Relaxed crystal structures

Na2O (Pnma), relaxed in r2SCAN:
{"group": "Pnma", "cell": {"a": 16.296, "b": 3.787, "c": 6.17}, "sites": [["O", "4c", 0.0294, 0.25, 0.2479], ["O", "4c", 0.2901, 0.25, 0.5092], ["Na", "4c", 0.0301, 0.25, 0.6203], ["Na", "4c", 0.0684, 0.75, 0.0315], ["Na", "4c", 0.1733, 0.25, 0.2451], ["Na", "4c", 0.2114, 0.25, 0.8073]]}
